Relaxed structures from a DFT study of the coincidence interface of Si-terminated CoSi2(111) with Ti(0001)

They can include metastable forms and reference structures, such as a clean host or a free molecule. Learned potentials proposed many of the starting structures, and made any amorphous part.

A slab (Co21Si42Ti48), relaxed in r2SCAN with the first 12 atoms held:
111
Lattice="9.3964 3.255 0 -7.5171 6.51 0 0 0 29.5699" pbc="T T F"
Ti 1.569 0.55 23.57
Ti -1.25 1.093 23.57
Ti 6.267 2.178 23.57
Ti 3.448 2.72 23.57
Ti 0.629 3.263 23.57
Ti -2.19 3.805 23.57
Ti -5.009 4.348 23.57
Ti 5.327 4.89 23.57
Ti 2.508 5.433 23.57
Ti -0.311 5.975 23.57
Ti -3.13 6.518 23.57
Ti 1.569 8.145 23.57
Si 1.88 1.09 7.231
Si -3.759 4.346 7.219
Si 0.006 4.346 7.219
Si 3.761 4.348 7.232
Si 7.523 4.347 7.231
Si -1.877 7.607 7.219
Si 1.88 7.606 7.231
Co 0.003 0.008 7.909
Co -1.876 3.265 7.881
Co 1.882 3.259 7.887
Co 5.644 3.265 7.887
Co -3.755 6.516 7.881
Co 0.001 6.518 7.881
Co 3.757 6.52 7.887
Si 0 2.18 8.666
Si 3.765 2.177 8.666
Si -5.632 5.434 8.666
Si -1.877 5.433 8.662
Si 1.879 5.43 8.666
Si 5.639 5.437 8.666
Si 0.002 8.685 8.666
Si 0.003 0.008 10.189
Si -1.875 3.268 10.166
Si 1.883 3.256 10.172
Si 5.646 3.267 10.172
Si -3.752 6.513 10.166
Si -0.003 6.517 10.166
Si 3.755 6.52 10.172
Co -0.004 2.18 10.978
Co 3.774 2.163 10.978
Co -5.63 5.437 10.978
Co -1.877 5.433 10.972
Co 1.863 5.43 10.978
Co 5.647 5.451 10.978
Co 0.004 8.681 10.978
Si 3.761 4.348 11.664
Si 1.878 1.102 11.754
Si -0.015 4.338 11.771
Si 7.513 4.34 11.754
Si -3.755 4.368 11.771
Si -1.86 7.592 11.771
Si 1.892 7.601 11.754
Si -0.028 2.155 13.237
Si 3.781 2.164 13.227
Si -1.877 5.433 13.228
Si 1.86 5.422 13.227
Si -5.64 5.471 13.237
Si 5.642 5.457 13.227
Si 0.038 8.673 13.237
Co 3.761 4.348 13.978
Co 1.85 1.132 14.114
Co -0.089 4.281 14.144
Co 7.502 4.301 14.114
Co -3.768 4.46 14.144
Co -1.773 7.557 14.144
Co 1.931 7.611 14.114
Si -2.073 3.216 14.749
Si 5.574 3.241 14.694
Si 1.896 3.331 14.694
Si 0.141 6.371 14.749
Si 3.813 6.471 14.694
Si -3.698 6.711 14.749
Si 0.003 0.008 14.812
Ti -0.162 2.395 16.045
Ti -5.365 5.467 16.045
Ti -0.103 8.437 16.045
Ti -1.877 5.433 16.13
Ti 3.761 4.348 16.616
Ti 2.274 1.683 16.668
Ti 6.813 4.392 16.668
Ti 2.197 6.969 16.668
Ti 4.873 1.712 16.796
Ti 0.922 4.703 16.796
Ti 5.488 6.629 16.796
Ti 0.003 0.008 17.401
Ti -1.901 3.883 18.702
Ti -3.207 6.229 18.702
Ti -0.522 6.187 18.702
Ti 6.457 2.347 18.889
Ti 0.68 3.013 18.889
Ti 4.146 7.684 18.889
Ti 3.419 2.793 18.966
Ti 5.279 4.829 18.966
Ti 2.586 5.422 18.966
Ti -1.405 1.297 19.137
Ti -5.694 7.093 19.137
Ti 1.469 7.909 19.137
Ti 0.003 0.008 21.277
Ti -3.707 3.28 21.263
Ti 0.903 4.924 21.263
Ti -1.877 5.433 21.317
Ti -2.826 8.095 21.263
Ti 1.863 2.221 21.426
Ti -0.956 2.744 21.41
Ti 6.552 3.768 21.426
Ti 3.761 4.348 21.423
Ti -4.666 5.981 21.41
Ti 2.868 7.055 21.426
Ti -0.008 7.575 21.41

A slab (Co22Si44Ti48), relaxed in r2SCAN with the first 12 atoms held:
114
Lattice="9.3964 3.255 0 -7.5171 6.51 0 0 0 29.5699" pbc="T T F"
Ti 1.564 0.55 23.57
Ti -1.255 1.092 23.57
Ti 6.262 2.177 23.57
Ti 3.443 2.72 23.57
Ti 0.624 3.262 23.57
Ti -2.195 3.805 23.57
Ti -5.014 4.347 23.57
Ti 5.322 4.89 23.57
Ti 2.504 5.432 23.57
Ti -0.315 5.975 23.57
Ti -3.134 6.517 23.57
Ti 1.564 8.145 23.57
Si 1.156 1.294 6.751
Si -0.732 4.541 6.754
Si -4.484 4.56 6.764
Si 3.02 4.558 6.762
Si 6.782 4.554 6.777
Si -2.618 7.819 6.763
Si 1.135 7.81 6.754
Co -2.606 3.466 7.441
Co 1.15 3.459 7.415
Co 4.892 3.477 7.444
Co 8.67 3.469 7.42
Co -4.479 6.731 7.434
Co -0.748 6.709 7.408
Co 3.018 6.737 7.417
Si -0.725 2.379 8.22
Si 3.022 2.387 8.243
Si 6.782 2.377 8.161
Si -6.362 5.647 8.212
Si -2.614 5.632 8.232
Si 1.142 5.634 8.186
Si 4.897 5.649 8.2
Si -2.591 3.464 9.717
Si 1.152 3.465 9.699
Si 4.888 3.481 9.723
Si 8.686 3.467 9.698
Si -4.476 6.732 9.714
Si -0.752 6.704 9.692
Si 3.013 6.738 9.695
Co 6.791 2.368 10.449
Co -0.707 2.371 10.55
Co 1.128 5.633 10.482
Co -6.343 5.658 10.527
Co 4.895 5.68 10.504
Co 3.013 2.382 10.581
Co -2.618 5.619 10.569
Si 6.78 4.543 11.224
Si -0.741 4.529 11.331
Si 3.015 4.574 11.287
Si -2.618 7.804 11.295
Si 1.171 7.8 11.264
Si 1.156 1.32 11.381
Si -4.492 4.573 11.371
Si 6.789 2.364 12.645
Si 1.109 5.606 12.702
Si -6.33 5.694 12.733
Si 4.895 5.662 12.714
Si -0.73 2.35 12.806
Si -2.598 5.619 12.822
Si 3.016 2.398 12.859
Co 6.727 4.513 13.524
Co 3.013 4.635 13.625
Co -2.541 7.775 13.631
Co 1.176 7.809 13.6
Co -0.741 4.458 13.706
Co 1.114 1.309 13.868
Co -4.494 4.679 13.91
Si -2.719 3.351 14.289
Si 4.808 3.448 14.319
Si 8.574 3.519 14.259
Si -0.623 6.63 14.308
Si 1.239 3.532 14.494
Si -4.415 6.955 14.492
Co -0.728 8.826 14.919
Si 4.173 6.072 15.009
Si 2.912 8.212 14.995
Si 1.764 6.044 15.066
Ti -2.439 5.553 15.592
Ti -0.848 2.509 15.69
Ti 6.338 4.096 16.349
Ti 4.658 1.756 16.376
Ti 3.258 4.226 16.459
Ti 1.798 1.965 16.587
Ti 0.143 4.782 16.627
Ti 9.205 3.2 16.729
Ti -0.007 7.518 16.739
Ti -3.589 3.452 16.809
Ti -4.877 5.905 16.792
Ti 2.86 6.945 17.235
Ti -2.842 6.45 18.543
Ti -1.444 1.324 18.676
Ti -1.909 3.945 18.832
Ti 5.087 4.894 18.801
Ti 6.283 2.311 18.892
Ti 3.436 2.567 18.852
Ti 0.634 3.095 18.915
Ti 2.348 5.184 19.011
Ti -5.982 6.998 19.016
Ti -0.214 6.136 19.113
Ti 1.47 8.327 19.112
Ti -4.783 4.37 19.169
Ti -0.932 2.729 21.328
Ti 6.564 3.777 21.326
Ti 3.773 4.33 21.33
Ti -1.935 5.423 21.285
Ti 2.799 7.026 21.299
Ti -2.808 8.12 21.298
Ti -0.024 0.058 21.389
Ti 1.888 2.215 21.398
Ti -3.699 3.219 21.418
Ti 0.892 4.864 21.387
Ti -4.708 6.012 21.402
Ti -0.025 7.601 21.458

A slab (Co20Si40Ti48), relaxed in r2SCAN with the first 12 atoms held:
108
Lattice="9.3964 3.255 0 -7.5171 6.51 0 0 0 29.5699" pbc="T T F"
Ti 1.566 0.543 23.57
Ti -1.253 1.085 23.57
Ti 6.264 2.17 23.57
Ti 3.445 2.713 23.57
Ti 0.626 3.255 23.57
Ti -2.192 3.798 23.57
Ti -5.011 4.34 23.57
Ti 5.325 4.883 23.57
Ti 2.506 5.425 23.57
Ti -0.313 5.968 23.57
Ti -3.132 6.51 23.57
Ti 1.566 8.138 23.57
Si 0.391 3.792 7.536
Si -3.391 3.779 7.57
Si 4.149 3.822 7.585
Si 7.942 3.759 7.557
Si -5.272 7.048 7.599
Si -1.499 7.009 7.58
Si 2.277 7.04 7.613
Co -1.494 2.688 8.138
Co 2.263 2.73 8.223
Co 6.045 2.682 8.2
Co 0.403 5.956 8.244
Co -3.409 5.937 8.266
Co 4.139 5.984 8.323
Co 2.287 9.189 8.33
Si 4.145 1.627 8.924
Si -1.493 4.853 8.928
Si 0.383 1.631 8.976
Si 6.042 4.849 8.954
Si 0.386 8.118 9.021
Si -5.25 4.872 9.123
Si 2.263 4.875 9.054
Si -1.493 2.669 10.419
Si 2.239 2.733 10.498
Si 6.057 2.688 10.484
Si -3.39 5.944 10.533
Si 0.398 5.952 10.515
Si 4.132 5.963 10.586
Si 2.299 9.207 10.597
Co 4.138 1.633 11.199
Co -1.468 4.833 11.214
Co 6.03 4.843 11.247
Co 0.353 1.642 11.275
Co 2.247 4.88 11.439
Co 0.416 8.122 11.371
Co -5.231 4.881 11.654
Si -3.299 3.735 11.918
Si -1.515 7.032 11.911
Si 4.152 3.759 12.007
Si -5.276 7.149 11.985
Si 0.353 3.738 12.115
Si 7.906 3.809 12.071
Si 2.239 7.033 12.08
Si 4.12 1.644 13.46
Si -1.485 4.84 13.458
Si 5.976 4.884 13.48
Si 0.376 1.6 13.595
Si 2.181 4.596 13.691
Si 0.658 8.203 13.705
Si 3.548 8.042 14.069
Co -3.569 3.95 14.156
Co -5.205 6.976 14.247
Co -1.346 7.035 14.174
Co 4.127 3.703 14.419
Co 7.859 3.846 14.437
Co 0.231 3.715 14.555
Si 6.04 2.66 14.705
Si -3.271 6.064 14.688
Si 4.173 5.873 14.863
Si 0.508 5.961 14.866
Si -1.836 2.776 14.976
Ti 2.149 2.384 15.504
Ti -7.249 6.322 15.73
Ti -1.575 5.124 16.277
Ti -2.879 7.979 16.43
Ti 2.632 7.021 16.498
Ti -0.079 7.855 16.464
Ti -4.761 5.8 16.688
Ti 6.607 3.964 16.806
Ti -0.336 2.236 16.891
Ti -3.699 3.269 16.881
Ti 3.908 4.381 16.887
Ti 1.14 4.691 16.917
Ti 3.276 2.547 18.675
Ti 1.566 8.338 18.662
Ti 1.468 0.629 18.798
Ti -0.282 6.105 18.824
Ti -3.058 6.397 18.778
Ti 6.101 2.228 18.901
Ti -2.009 3.813 18.868
Ti 2.509 5.526 19.014
Ti 4.305 7.592 18.966
Ti 8.112 4.328 19.093
Ti 5.379 4.904 19.142
Ti 0.655 3.283 19.167
Ti 1.887 2.143 21.341
Ti 3.727 4.293 21.344
Ti -1.852 5.434 21.294
Ti -7.465 6.497 21.313
Ti 0.02 7.615 21.299
Ti -2.81 8.133 21.323
Ti -0.972 2.679 21.411
Ti -3.748 3.289 21.388
Ti 0.912 4.894 21.443
Ti -4.685 5.987 21.371
Ti 2.815 7.044 21.364
Ti 6.597 3.763 21.46

A slab (Co21Si42Ti48), relaxed in r2SCAN with the first 12 atoms held:
111
Lattice="9.3964 3.255 0 -7.5171 6.51 0 0 0 29.5699" pbc="T T F"
Ti 3.127 1.088 23.57
Ti 0.308 1.631 23.57
Ti 7.825 2.716 23.57
Ti 5.006 3.258 23.57
Ti 2.187 3.801 23.57
Ti -0.632 4.343 23.57
Ti -3.451 4.886 23.57
Ti 6.886 5.428 23.57
Ti 4.067 5.971 23.57
Ti 1.248 6.513 23.57
Ti -1.571 7.056 23.57
Ti 3.127 8.683 23.57
Si 1.561 8.141 7.132
Si 1.564 1.631 7.161
Si -4.072 4.897 7.169
Si -0.311 4.876 7.169
Si 3.439 4.883 7.161
Si 7.187 4.884 7.169
Si -2.199 8.143 7.161
Co -0.326 0.543 7.8
Co -2.198 3.801 7.849
Co 1.571 3.796 7.839
Co 5.31 3.794 7.839
Co -4.078 7.067 7.839
Co -0.313 7.051 7.8
Co 3.442 7.063 7.8
Si -0.316 2.709 8.589
Si 7.197 2.708 8.602
Si -5.962 5.976 8.602
Si -2.193 5.976 8.589
Si 1.568 5.973 8.602
Si 5.312 5.972 8.589
Si 3.44 2.716 8.654
Si -0.325 0.528 10.084
Si -2.198 3.801 10.128
Si 1.573 3.802 10.122
Si 5.314 3.789 10.122
Si -4.084 7.066 10.122
Si -0.3 7.059 10.084
Si 3.428 7.07 10.084
Co -0.307 2.688 10.898
Co 7.206 2.698 10.913
Co -5.975 5.973 10.913
Co -2.179 5.994 10.898
Co 1.572 5.986 10.913
Co 5.29 5.975 10.898
Co 3.44 2.716 11.007
Si -4.076 4.91 11.638
Si -0.298 4.873 11.638
Si 7.177 4.875 11.638
Si 1.559 1.614 11.709
Si 3.426 4.896 11.709
Si -2.182 8.148 11.709
Si 1.561 8.141 11.738
Si -0.323 2.637 13.141
Si -2.127 6.006 13.141
Si 5.254 6.014 13.141
Si 7.193 2.7 13.17
Si -5.967 5.983 13.17
Si 1.577 5.974 13.17
Si 3.44 2.716 13.266
Co -0.27 4.777 13.959
Co 7.081 4.898 13.959
Co -4.007 4.982 13.959
Co 1.483 1.554 14.154
Co 3.412 4.992 14.154
Co -2.092 8.112 14.154
Co 1.561 8.141 14.159
Si -2.198 3.801 14.382
Si -0.51 0.553 14.604
Si -0.229 6.886 14.604
Si 3.543 7.218 14.604
Si 1.597 3.74 14.671
Si 5.249 3.8 14.671
Si -4.043 7.117 14.671
Ti -0.598 2.78 16.027
Ti -2.113 5.696 16.027
Ti 5.515 6.181 16.027
Ti 6.905 3.908 16.609
Ti 0.675 5.12 16.609
Ti -4.776 5.629 16.609
Ti 4.733 1.751 16.688
Ti 1.958 2.078 16.688
Ti 3.629 4.318 16.688
Ti -7.358 6.448 16.888
Ti 2.676 6.946 16.888
Ti -0.031 7.773 16.888
Ti -2.474 2.225 18.803
Ti -0.694 4.349 18.803
Ti -3.424 4.828 18.803
Ti 0.225 1.735 18.868
Ti 5.057 3.263 18.922
Ti 2.158 3.842 18.922
Ti 4.199 5.99 18.868
Ti -1.62 6.932 18.868
Ti -4.411 7.552 18.922
Ti 7.817 2.759 19.07
Ti -6.228 5.414 19.07
Ti 1.214 6.484 19.07
Ti -0.964 2.711 21.317
Ti -3.758 3.277 21.317
Ti -1.871 5.414 21.317
Ti 0.009 0.015 21.403
Ti 4.711 1.646 21.357
Ti 1.879 2.15 21.357
Ti 6.55 3.852 21.38
Ti 3.731 4.351 21.357
Ti 0.901 4.841 21.38
Ti -4.648 5.964 21.38
Ti 2.817 7.037 21.403
Ti -0.023 7.605 21.403

A slab (Co21Si42Ti48), relaxed in r2SCAN with the first 12 atoms held:
111
Lattice="9.3964 3.255 0 -7.5171 6.51 0 0 0 29.5699" pbc="T T F"
Ti 1.563 0.567 23.57
Ti -1.256 1.109 23.57
Ti 6.261 2.194 23.57
Ti 3.442 2.737 23.57
Ti 0.623 3.279 23.57
Ti -2.196 3.822 23.57
Ti -5.015 4.364 23.57
Ti 5.321 4.907 23.57
Ti 2.503 5.449 23.57
Ti -0.316 5.992 23.57
Ti -3.135 6.534 23.57
Ti 1.563 8.162 23.57
Si 1.563 8.162 7.133
Si 1.566 1.651 7.155
Si -4.069 4.917 7.165
Si -0.31 4.896 7.165
Si 3.44 4.904 7.155
Si 7.188 4.907 7.165
Si -2.197 8.165 7.155
Co -0.324 0.565 7.798
Co -2.196 3.822 7.847
Co 1.572 3.815 7.831
Co 5.311 3.817 7.831
Co -4.074 7.088 7.831
Co -0.311 7.071 7.798
Co 3.444 7.084 7.798
Si -0.314 2.73 8.59
Si 7.199 2.73 8.596
Si -5.959 5.997 8.596
Si -2.191 5.997 8.59
Si 1.57 5.993 8.596
Si 5.314 5.993 8.59
Si 3.442 2.737 8.65
Si -0.32 0.547 10.083
Si -2.196 3.822 10.126
Si 1.573 3.816 10.115
Si 5.312 3.816 10.115
Si -4.075 7.088 10.115
Si -0.298 7.083 10.083
Si 3.427 7.09 10.083
Co -0.308 2.706 10.898
Co 7.202 2.726 10.904
Co -5.964 5.996 10.904
Co -2.173 6.015 10.898
Co 1.571 5.998 10.904
Co 5.29 5.999 10.898
Co 3.442 2.737 11.001
Si -4.069 4.934 11.648
Si -0.296 4.888 11.648
Si 7.174 4.898 11.648
Si 1.559 1.638 11.713
Si 3.432 4.917 11.713
Si -2.182 8.165 11.713
Si 1.563 8.162 11.714
Si -0.334 2.654 13.143
Si -2.115 6.018 13.143
Si 5.258 6.049 13.143
Si 7.183 2.732 13.159
Si -5.95 6.01 13.159
Si 1.576 5.979 13.159
Si 3.442 2.737 13.261
Co -0.267 4.777 13.977
Co 7.064 4.929 13.977
Co -3.987 5.014 13.977
Co 1.475 1.573 14.146
Co 3.418 5.022 14.146
Co -2.084 8.125 14.146
Co 1.563 8.162 14.09
Si -2.196 3.822 14.452
Si -0.521 0.549 14.592
Si -0.199 6.908 14.592
Si 3.529 7.263 14.592
Si 1.627 3.746 14.702
Si 5.224 3.804 14.702
Si -4.042 7.17 14.702
Ti -0.541 2.722 16.015
Ti -2.071 5.805 16.015
Ti 5.421 6.194 16.015
Ti 6.904 4.012 16.592
Ti 0.607 5.097 16.592
Ti -4.701 5.611 16.592
Ti 4.778 1.917 16.728
Ti 2.064 1.99 16.728
Ti 3.484 4.303 16.728
Ti -7.265 6.431 16.851
Ti 2.599 6.908 16.851
Ti -0.041 7.892 16.851
Ti -2.196 3.822 18.349
Ti 0.573 3.257 18.795
Ti 5.328 4.961 18.795
Ti -3.091 6.501 18.795
Ti -1.19 1.165 18.912
Ti -0.398 6.021 18.912
Ti 4.397 7.534 18.912
Ti 6.251 2.34 19.05
Ti 2.381 5.367 19.05
Ti -5.822 7.013 19.05
Ti 3.442 2.737 19.067
Ti 1.563 8.162 19.063
Ti -0.957 2.766 21.278
Ti -3.729 3.277 21.278
Ti -1.901 5.422 21.278
Ti -0.027 0.053 21.401
Ti 1.84 2.245 21.379
Ti 6.574 3.819 21.393
Ti 3.817 4.37 21.379
Ti 0.939 4.908 21.393
Ti -4.704 5.993 21.393
Ti 2.853 7.083 21.401
Ti -0.016 7.584 21.401
Ti -2.848 8.105 21.379

A slab (Co21Si42Ti48), relaxed in r2SCAN with the first 12 atoms held:
111
Lattice="9.3964 3.255 0 -7.5171 6.51 0 0 0 29.5699" pbc="T T F"
Ti 3.131 1.09 23.57
Ti 0.312 1.633 23.57
Ti -2.506 2.175 23.57
Ti 7.83 2.718 23.57
Ti 5.011 3.26 23.57
Ti 2.192 3.803 23.57
Ti -0.627 4.345 23.57
Ti -3.446 4.888 23.57
Ti -6.265 5.43 23.57
Ti 4.071 5.973 23.57
Ti 1.252 6.515 23.57
Ti -1.567 7.058 23.57
Si -3.449 3.797 7.14
Si 0.312 3.809 7.114
Si 4.067 3.808 7.14
Si 7.825 3.799 7.114
Si -5.32 7.055 7.114
Si -1.567 7.058 7.141
Si 2.198 7.058 7.14
Co -1.562 2.71 7.779
Co 2.183 2.717 7.779
Co 5.945 2.717 7.799
Co -3.443 5.968 7.799
Co 0.315 5.978 7.799
Co 4.071 5.973 7.818
Co 2.196 9.236 7.779
Si 0.312 1.633 8.592
Si 4.061 1.633 8.56
Si -5.326 4.893 8.581
Si -1.562 4.879 8.56
Si 2.187 4.884 8.581
Si 5.956 4.886 8.581
Si 0.318 8.151 8.56
Si -1.547 2.705 10.061
Si 2.171 2.706 10.061
Si 5.938 2.721 10.079
Si -3.443 5.961 10.079
Si 0.321 5.981 10.079
Si 4.071 5.973 10.098
Si 2.192 9.251 10.061
Co 0.312 1.633 10.924
Co 4.038 1.627 10.872
Co -5.342 4.916 10.899
Co -1.545 4.862 10.872
Co 2.176 4.859 10.899
Co 5.983 4.888 10.899
Co 0.324 8.174 10.872
Si -3.46 3.81 11.606
Si 4.085 3.811 11.606
Si 2.192 7.041 11.606
Si -1.567 7.058 11.562
Si 0.313 3.773 11.727
Si 7.855 3.818 11.727
Si -5.351 7.072 11.727
Si 4.032 1.659 13.118
Si -1.57 4.841 13.118
Si 0.354 8.163 13.118
Si 0.312 1.633 13.206
Si 2.205 4.825 13.155
Si -5.387 4.907 13.155
Si 5.998 4.931 13.155
Co -1.567 7.058 13.843
Co 4.172 3.805 13.936
Co -3.499 3.888 13.936
Co 2.144 6.969 13.936
Co 0.239 3.722 14.213
Co 7.936 3.779 14.213
Co -5.358 7.162 14.213
Si 6.012 2.705 14.422
Si 0.271 5.926 14.422
Si -3.466 6.032 14.422
Si 4.071 5.973 14.595
Si -1.762 2.736 14.682
Si 2.305 2.877 14.682
Si 2.273 9.049 14.682
Ti 4.428 1.537 16.015
Ti -1.663 5.244 16.015
Ti 0.052 7.881 16.015
Ti -3.656 3.274 16.604
Ti 6.496 3.855 16.63
Ti 3.718 4.248 16.604
Ti 1.025 4.932 16.63
Ti -4.704 5.876 16.63
Ti 2.754 7.141 16.604
Ti 0.072 0.073 16.975
Ti 1.784 2.204 16.975
Ti -0.918 2.621 16.975
Ti -1.567 7.058 18.509
Ti 4.937 3.155 18.831
Ti -3.318 4.876 18.831
Ti 1.198 6.632 18.831
Ti -0.621 4.43 18.875
Ti 4.071 5.973 18.893
Ti -4.316 7.552 18.875
Ti 0.236 9.191 18.875
Ti 2.149 3.91 19.025
Ti 6.818 5.34 19.025
Ti -6.151 5.413 19.025
Ti 0.312 1.633 19.217
Ti -1.888 5.461 21.298
Ti -0.023 7.577 21.298
Ti -2.789 8.134 21.298
Ti 1.937 2.17 21.41
Ti -0.965 2.771 21.41
Ti -3.791 3.307 21.36
Ti 6.588 3.806 21.392
Ti 3.814 4.349 21.36
Ti 0.936 4.877 21.392
Ti -4.707 5.981 21.392
Ti 2.794 7.007 21.36
Ti 1.845 9.722 21.41

A periodic cell (Co35Si70Ti48), relaxed in r2SCAN with the first 33 atoms held:
153
Lattice="9.3964 3.255 0 -7.5171 6.51 0 0 0 24.5495" pbc="T T T"
Si -1.723 3.297 0.743
Si 1.96 3.298 0.683
Si 5.571 3.313 0.683
Si -3.803 6.368 0.743
Si 3.753 6.433 0.683
Si -0.104 6.634 0.743
Si 0.003 0.008 0.774
Co 3.776 2.086 1.268
Co -1.877 5.433 1.284
Co 1.795 5.466 1.268
Co 5.712 5.491 1.268
Co 0.103 2.148 1.374
Co -5.711 5.361 1.374
Co -0.022 8.79 1.374
Si 3.761 4.348 2.118
Si 1.922 1.044 2.217
Si -3.765 4.341 2.188
Si 0.013 4.343 2.188
Si 7.541 4.407 2.217
Si -1.878 7.614 2.188
Si 1.82 7.592 2.217
Ti -2.582 3.976 23.001
Ti -0.262 5.551 23.001
Ti -2.786 6.772 23.001
Ti 3.938 2.813 23.158
Ti 2.344 4.962 23.158
Ti 5.002 5.268 23.158
Ti 0.181 2.94 23.35
Ti -5.064 4.898 23.35
Ti -0.746 8.461 23.35
Ti 1.876 1.006 23.957
Ti 7.598 4.386 23.957
Ti 1.81 7.652 23.957
Si 3.767 2.167 3.649
Si 1.87 5.434 3.649
Si 5.647 5.443 3.649
Si 0.026 2.182 3.697
Si -5.644 5.411 3.697
Si -1.877 5.433 3.651
Si -0.012 8.706 3.697
Co 3.761 4.348 4.382
Co 1.903 1.085 4.462
Co -3.75 4.345 4.451
Co 0.002 4.355 4.451
Co 7.516 4.37 4.462
Co -1.882 7.599 4.451
Co 1.865 7.588 4.462
Si 0.003 0.008 5.225
Si -1.874 3.276 5.231
Si 1.889 3.267 5.216
Si 5.634 3.267 5.216
Si -3.746 6.509 5.231
Si -0.01 6.514 5.231
Si 3.761 6.51 5.216
Si 3.761 4.348 6.721
Si 1.885 1.088 6.761
Si -3.756 4.343 6.757
Si 0.007 4.35 6.757
Si 7.522 4.353 6.761
Si -1.881 7.605 6.757
Si 1.876 7.602 6.761
Co 0.003 0.008 7.521
Co -1.871 3.265 7.529
Co 1.889 3.261 7.515
Co 5.638 3.27 7.515
Co -3.757 6.512 7.529
Co -0.002 6.522 7.529
Co 3.756 6.513 7.515
Si 0.007 2.177 8.287
Si 3.765 2.177 8.285
Si -5.638 5.429 8.287
Si -1.877 5.433 8.296
Si 1.879 5.43 8.285
Si 5.639 5.437 8.285
Si 0.001 8.692 8.287
Si 0.003 0.008 9.818
Si -1.871 3.27 9.823
Si 1.888 3.256 9.817
Si 5.644 3.272 9.817
Si -3.752 6.51 9.823
Si -0.006 6.519 9.823
Si 3.752 6.516 9.817
Co 0.003 2.178 10.592
Co 3.777 2.162 10.595
Co -5.636 5.432 10.592
Co -1.877 5.433 10.606
Co 1.86 5.428 10.595
Co 5.647 5.454 10.595
Co 0.002 8.689 10.592
Si 3.761 4.348 11.295
Si 1.881 1.097 11.378
Si -0.015 4.333 11.401
Si 7.517 4.345 11.378
Si -3.76 4.371 11.401
Si -1.855 7.595 11.401
Si 1.885 7.602 11.378
Si -0.018 2.155 12.846
Si -5.644 5.462 12.846
Si 0.033 8.681 12.846
Si 3.789 2.163 12.852
Si -1.877 5.433 12.868
Si 1.855 5.416 12.852
Si 5.639 5.465 12.852
Co 3.761 4.348 13.589
Co 1.856 1.117 13.722
Co 7.511 4.314 13.722
Co 1.916 7.613 13.722
Co -0.078 4.274 13.771
Co -3.78 4.455 13.771
Co -1.772 7.57 13.771
Si 1.933 3.3 14.334
Si 5.583 3.288 14.334
Si 3.768 6.456 14.334
Si 0.003 0.008 14.436
Si -2.083 3.209 14.402
Si 0.153 6.366 14.402
Si -3.7 6.724 14.402
Ti -0.112 2.355 15.597
Ti -5.425 5.443 15.597
Ti -0.094 8.5 15.597
Ti -1.877 5.433 15.739
Ti 3.761 4.348 16.233
Ti 2.294 1.61 16.369
Ti 4.919 1.764 16.421
Ti 6.866 4.446 16.369
Ti 0.944 4.637 16.421
Ti 5.42 6.642 16.421
Ti 2.124 6.988 16.369
Ti 0.003 0.008 17.121
Ti -1.868 3.819 18.191
Ti -3.279 6.232 18.191
Ti -0.483 6.248 18.191
Ti 6.569 2.325 18.436
Ti 0.605 2.927 18.436
Ti 4.109 7.791 18.436
Ti 3.294 2.821 18.559
Ti 5.317 4.707 18.559
Ti 2.672 5.515 18.559
Ti 1.602 0.623 19.067
Ti 8.067 4.341 19.067
Ti 1.615 8.08 19.067
Ti -3.723 3.333 20.467
Ti 0.865 4.884 20.467
Ti -2.772 8.081 20.467
Ti -1.877 5.433 20.64
Ti 3.761 4.348 20.915
Ti -1.051 2.739 20.983
Ti -4.622 6.065 20.983
Ti 0.043 7.494 20.983
Ti 1.91 2.238 21.201
Ti 6.514 3.8 21.201
Ti 2.86 7.006 21.201
Ti 0.003 0.008 21.883
